Relaxed structures: amorphous Co78P16Fe6

A learned potential made each cell by melting and quenching, and DFT then relaxed it at 0 K.

A cell of the glass, with its volume free (78 Co, 6 Fe and 16 P atoms), relaxed in r2SCAN:
100
Lattice="10.3209 0 0 0 10.3209 0 0 0 10.3209" pbc="T T T"
Co 3.282 1.556 0.102
Fe 2.31 7.272 0.21
Co 5.018 6.061 0.436
Co 0.846 1.273 0.71
Co 5.719 1.705 0.702
P 8.094 8.18 0.686
Co 9.212 10.11 0.785
Co 0.002 7.783 1.004
Co 8.256 1.963 1.083
Co 2.679 9.633 1.159
Co 9.875 3.682 1.27
Co 6.906 4.124 1.325
Co 8.689 5.902 1.324
Co 6.911 9.943 1.37
Fe 2.299 3.408 1.539
Co 4.446 8.06 1.47
P 4.655 4.196 1.661
Co 0.991 5.537 1.743
Co 3.195 5.811 2.097
Co 6.683 7.574 2.227
Co 4.771 0.011 2.298
P 2.41 1.139 2.327
Co 4.25 2.317 2.555
Co 0.614 9.807 2.583
Co 6.59 1.527 2.811
Co 2.181 7.887 2.754
Co 0.334 2.077 2.886
Co 5.399 5.831 3.006
Co 8.78 8.521 2.956
Co 8.807 0.592 3.103
P 0.009 6.954 3.078
Co 8.341 3.057 3.257
Co 7.565 5.352 3.44
P 1.483 3.906 3.574
Co 9.83 4.802 3.603
Co 4.75 8.281 3.698
Co 6.018 3.521 3.901
Co 6.688 9.742 3.876
Co 2.89 9.982 3.921
Co 3.63 4.258 4.073
P 3.74 6.502 4.27
Co 2.554 2.046 4.432
Co 1.631 5.967 4.353
Co 6.969 7.348 4.527
Co 4.954 1.344 4.626
Co 0.596 8.41 4.67
Co 0.724 0.459 4.761
Co 7.784 1.54 5.12
Co 10.023 2.67 5.083
Co 9.112 6.744 5.051
Fe 8.886 9.593 5.16
P 4.886 9.635 5.443
Co 8.136 4.3 5.639
Co 5.791 5.236 5.561
Co 2.852 8.216 5.563
P 10.317 4.937 5.831
Co 1.867 3.883 5.917
Co 5.12 7.391 5.981
P 6.366 2.932 6.06
Co 4.228 3.117 6.191
Co 3.377 5.681 6.28
Co 6.838 8.931 6.349
Co 3.223 0.522 6.498
P 1.461 1.823 6.495
Co 0.935 6.911 6.484
Co 9.777 0.943 6.834
Fe 1.106 9.382 6.896
Co 5.808 0.931 6.968
Co 7.311 6.613 6.974
Co 9.177 8.113 7.028
P 7.872 0.155 7.369
Co 7.918 2.404 7.603
Co 10.281 3.284 7.581
Co 4.654 9.082 7.643
Co 9.334 5.564 7.658
Co 6.499 4.406 7.792
Fe 2.902 7.395 7.839
P 4.061 4.616 8.038
Co 1.582 5.179 8.033
Co 2.816 2.791 8.162
Co 5.213 6.479 8.176
P 4.202 0.981 8.495
Co 1.263 0.984 8.611
Co 0.704 7.635 8.72
Fe 6.859 8.524 8.748
Co 9.495 9.684 8.734
Co 2.715 9.535 9.035
Co 9.464 1.732 9.342
Co 8.758 7.125 9.288
Co 7.224 0.621 9.403
P 6.925 2.881 9.538
Co 8.766 4.072 9.545
P 4.422 7.926 9.578
Co 7.014 5.765 9.667
Co 1.039 3.309 9.754
Co 4.879 3.664 9.837
Co 0.251 5.613 9.908
Co 2.819 4.962 10.074
Co 4.956 9.969 10.143
P 0.85 9.465 10.195

A cell of the glass, with its volume free (78 Co, 6 Fe and 16 P atoms), relaxed in r2SCAN:
100
Lattice="10.3296 0 0 0 10.3296 0 0 0 10.3296" pbc="T T T"
Co 5.967 2.807 0.137
Co 6.5 5.412 0.128
P 7.542 1.285 0.152
Co 1.933 5.805 0.234
Co 4.198 6.923 0.237
Co 4.352 4.595 0.607
Co 6.116 8.23 0.626
Co 0.488 3.812 0.779
Co 8.268 3.762 0.873
Co 2.307 8.205 0.876
Co 3.051 0.379 0.989
Co 5.555 0.375 1.027
Co 0.63 10.029 1.11
Co 9.556 1.684 1.155
Co 0.207 7.3 1.323
Co 7.99 7.21 1.59
Fe 8.236 9.907 1.571
P 2.515 3.947 1.693
P 9.5 5.359 1.846
P 6.201 3.945 2.04
Co 1.554 1.942 2.246
Co 5.74 6.534 2.172
Co 4.145 8.565 2.178
Co 7.081 1.878 2.268
Co 3.401 6.045 2.302
Co 4.359 2.614 2.355
P 4.233 0.418 2.871
Co 1.115 5.215 2.853
P 0.253 8.829 2.858
Co 9.596 3.249 2.952
Co 7.698 5.189 3.038
Fe 6.255 9.214 2.995
Co 2.163 9.867 3.178
Co 1.973 7.384 3.415
Co 10.218 0.758 3.513
Co 9.6 6.821 3.565
Co 8.617 8.99 3.738
Co 5.37 4.93 3.918
P 7.923 0.781 3.959
Co 4.491 7.195 4.117
Co 7.011 7.189 4.132
Co 5.578 1.456 4.3
Co 7.34 3.244 4.317
Co 2.981 1.562 4.375
Co 1.249 3.401 4.413
P 4.102 3.351 4.639
Co 2.939 5.386 4.685
Co 4.268 9.706 4.844
Co 9.287 4.775 4.906
Co 0.613 8.636 5.019
Co 9.37 2.388 5.154
Co 0.788 6.102 5.251
Co 6.826 9.465 5.308
P 2.186 10.081 5.488
Co 7.155 5.402 5.612
Co 8.942 7.516 5.718
Co 2.755 7.682 5.812
Co 9.326 10.194 5.769
Co 1.055 1.548 5.976
Co 7.204 1.47 5.998
P 5.006 8.107 6.103
Co 5.731 3.474 6.184
Co 4.705 5.825 6.279
Co 4.611 1.415 6.555
Fe 2.903 3.373 6.565
Co 0.396 4.053 6.706
Co 6.953 7.411 6.842
Co 8.116 3.636 6.901
Co 2.367 5.656 7.052
Co 0.632 7.445 7.16
Co 9.239 1.581 7.421
Co 0.845 9.833 7.396
Co 5.671 9.81 7.426
P 7.832 10.197 7.402
Co 8.888 5.881 7.464
Fe 3.379 9.52 7.454
Co 6.353 5.285 7.933
P 0.807 2.263 8.009
Co 8.953 8.473 7.97
Co 2.773 1.446 8.17
Co 6.892 1.759 8.343
Co 4.66 3.301 8.38
Fe 5.149 7.516 8.441
P 0.665 5.684 8.59
Co 2.626 7.53 8.626
Co 4.005 5.461 8.727
Co 2.036 3.887 8.897
Co 9.716 3.688 8.969
P 7.485 3.812 9.07
Co 4.839 0.985 9.152
Co 7.389 7.098 9.188
Fe 9.542 0.26 9.357
Co 7.073 9.693 9.444
Co 0.56 8.278 9.463
P 1.995 9.941 9.463
Co 4.239 9.211 9.804
Co 9.331 5.903 10.046
Co 1.165 1.702 10.119
Co 3.457 2.493 10.322
P 8.871 8.378 10.275

A cell of the glass, with its volume free (78 Co, 6 Fe and 16 P atoms), relaxed in r2SCAN:
100
Lattice="10.3193 0 0 0 10.3193 0 0 0 10.3193" pbc="T T T"
Co 10.093 7.466 0.012
P 2.111 1.093 0.245
Co 5.856 2.27 0.214
Co 2.311 7.491 0.545
Co 5.718 10.183 0.473
P 6.928 4.132 0.642
Co 7.612 8.304 0.605
P 9.448 9.559 0.566
Co 1.053 2.999 0.716
P 2.854 4.415 0.693
Co 4.885 7.958 0.681
Co 3.654 2.432 1.194
Co 6.36 6.114 1.301
Co 1.158 9.518 1.292
Co 3.583 10.146 1.389
Co 9.109 4.028 1.546
Co 0.973 5.368 1.592
Co 3.891 6.038 1.674
Co 8.902 6.464 1.76
Co 9.642 1.473 1.882
Co 7.425 2.334 2.064
Co 5.287 3.92 2.194
Co 7.345 10.287 2.218
Co 5.32 1.241 2.449
Co 1.901 1.411 2.54
Fe 0.785 7.394 2.696
P 7.264 7.661 2.699
Co 3.121 8.184 2.666
Co 9.215 8.973 2.66
Co 5.344 9.249 2.834
Co 2.827 4.166 3.01
Co 0.6 3.291 3.121
P 9.684 5.134 3.347
Co 7.342 4.997 3.398
Co 5.296 6.954 3.419
P 1.448 9.601 3.47
Co 3.469 0.036 3.827
P 3.167 6.22 3.831
Co 4.082 2.504 3.948
Co 8.77 3.057 4.023
Co 0.057 0.978 4.114
Co 6.403 2.735 4.113
Co 8.848 7.021 4.183
Co 8.095 0.784 4.282
Co 5.133 4.719 4.499
Co 1.203 5.471 4.522
Co 7.229 8.855 4.61
Co 10.141 8.921 4.795
Co 5.713 0.627 4.867
Co 1.849 2.45 4.857
Co 2.148 7.945 4.977
Co 4.756 8.778 5.2
Co 6.709 6.532 5.321
Fe 3.116 4.279 5.634
Co 9.215 5.083 5.622
P 3.653 1.149 5.687
Co 1.663 0.112 5.758
Co 4.155 6.591 5.823
P 0.153 6.946 5.837
Co 7.04 4.198 5.857
Fe 9.998 2.429 6.008
Co 7.494 2.016 6.237
Co 9.362 0.067 6.303
Co 5.076 2.741 6.453
Co 8.52 7.959 6.582
Co 7.081 10.01 6.668
Co 0.948 4.29 6.763
Co 2.049 6.361 6.964
Co 3.208 8.499 7.087
Co 0.705 8.667 7.138
Co 4.754 0.025 7.24
Fe 5.757 7.807 7.158
Co 5.25 5.153 7.296
Co 2.62 1.973 7.415
Fe 7.552 5.828 7.437
Co 8.968 3.9 7.692
P 0.722 0.663 7.753
Co 3.146 4.296 7.978
Co 10 6.26 8
Co 8.727 1.442 8.096
Co 6.361 1.27 8.405
Co 6.766 3.621 8.454
P 4.566 2.78 8.642
Co 0.632 2.85 8.551
Co 9.062 9.438 8.606
Co 3.839 6.673 8.705
P 1.508 7.532 8.822
P 8.227 7.458 8.867
Co 6.6 9.181 8.877
Co 2.109 9.713 9.046
P 4.309 9.017 9.084
Co 6.122 6.7 9.295
Co 1.693 5.39 9.386
Co 4.009 0.9 9.479
P 10.154 4.545 9.843
Co 8.247 5.443 9.843
Co 0.076 0.893 9.885
Fe 8.651 2.741 9.996
Co 4.812 4.586 10.004
Co 7.852 0.606 10.288

A cell of the glass, with its volume free (78 Co, 6 Fe and 16 P atoms), relaxed in r2SCAN:
100
Lattice="10.3244 0 0 0 10.3244 0 0 0 10.3244" pbc="T T T"
P 6.075 2.246 0.123
P 10.023 4.192 0.131
Co 5.909 4.594 0.093
Co 3.008 7.376 0.406
Co 7.189 8.871 0.382
Co 1.734 3.271 0.562
P 4.941 8.48 0.558
Co 8.437 5.808 0.67
Co 9.776 2.117 0.776
Co 5.249 0.323 0.881
Co 7.747 0.916 0.897
Co 4.174 2.877 0.984
P 1.533 9.126 1.052
Co 3.23 5.212 1.155
Co 9.849 8.09 1.184
Co 2.6 1.135 1.257
Co 5.677 6.571 1.253
Co 0.059 0.196 1.825
Co 6.8 3.169 2.031
P 7.733 7.422 2.041
Co 1.018 4.937 2.136
Co 9.012 4.039 2.19
Co 3.478 9.264 2.166
Fe 1.791 7.201 2.546
Co 8.368 9.534 2.538
Co 4.839 4.508 2.64
Co 5.936 8.705 2.553
Co 0.539 2.614 2.787
Co 6.431 0.809 2.932
Co 2.678 3.218 2.873
Fe 9.668 6.367 2.906
Co 4.222 1.529 2.986
Co 8.588 1.716 3.064
Co 7.02 5.555 3.058
Co 4.121 6.996 3.058
Co 2.154 0.502 3.487
Co 0.139 8.742 3.727
P 0.057 0.816 3.949
Co 2.66 5.242 3.911
P 5.941 2.7 4.013
Co 4.555 9.893 4.17
Co 7.982 3.657 4.25
Co 7.982 7.686 4.293
Co 0.125 4.477 4.444
P 6.796 9.605 4.415
Co 2.57 8.719 4.558
Co 4.929 5.417 4.809
Co 3.975 3.268 4.926
Co 1.244 6.81 4.939
Co 5.522 7.788 4.884
Co 8.834 10.045 4.944
Co 1.619 2.578 5.079
P 9.47 6.423 5.242
Co 7.169 1.374 5.399
P 6.951 5.95 5.355
Co 9.471 2.221 5.524
Co 3.259 0.899 5.554
Co 0.978 0.054 5.737
Co 3.435 6.83 5.857
Co 6.235 3.668 6.028
Co 2.21 4.774 6.221
Co 9.826 8.391 6.238
Co 8.598 4.671 6.284
Co 4.204 9.132 6.445
Co 6.739 9.434 6.589
P 0.226 3.822 6.731
Co 1.812 8.269 6.85
Fe 5.246 1.07 6.902
Co 3.263 2.722 7.147
Co 4.42 4.853 7.144
Co 8.046 6.951 7.118
Co 8.804 0.35 7.236
Fe 5.549 7.122 7.185
Co 0.341 6.244 7.29
Co 7.852 2.628 7.408
Co 0.676 1.823 7.547
Co 2.647 0.262 7.794
P 0.434 9.813 7.824
Co 6.833 4.963 8.021
Co 2.534 6.21 8.293
P 3.413 8.217 8.35
Co 5.646 3.07 8.357
P 7.661 8.803 8.437
Co 1.21 4.237 8.608
Co 9.077 5.193 8.669
Fe 6.92 0.763 8.836
Co 5.402 9.157 8.797
P 9.265 1.671 8.989
P 2.273 2.239 9.067
Co 4.305 1.373 9.204
Co 3.615 4.109 9.326
Co 4.681 6.275 9.264
Co 9.28 7.432 9.265
Co 1.175 8.366 9.305
Co 6.941 6.798 9.385
Co 9.214 9.874 9.711
Co 1.017 0.635 9.831
Co 7.933 3.305 9.861
Co 3.247 9.707 10.006
Fe 0.877 6.167 10.287
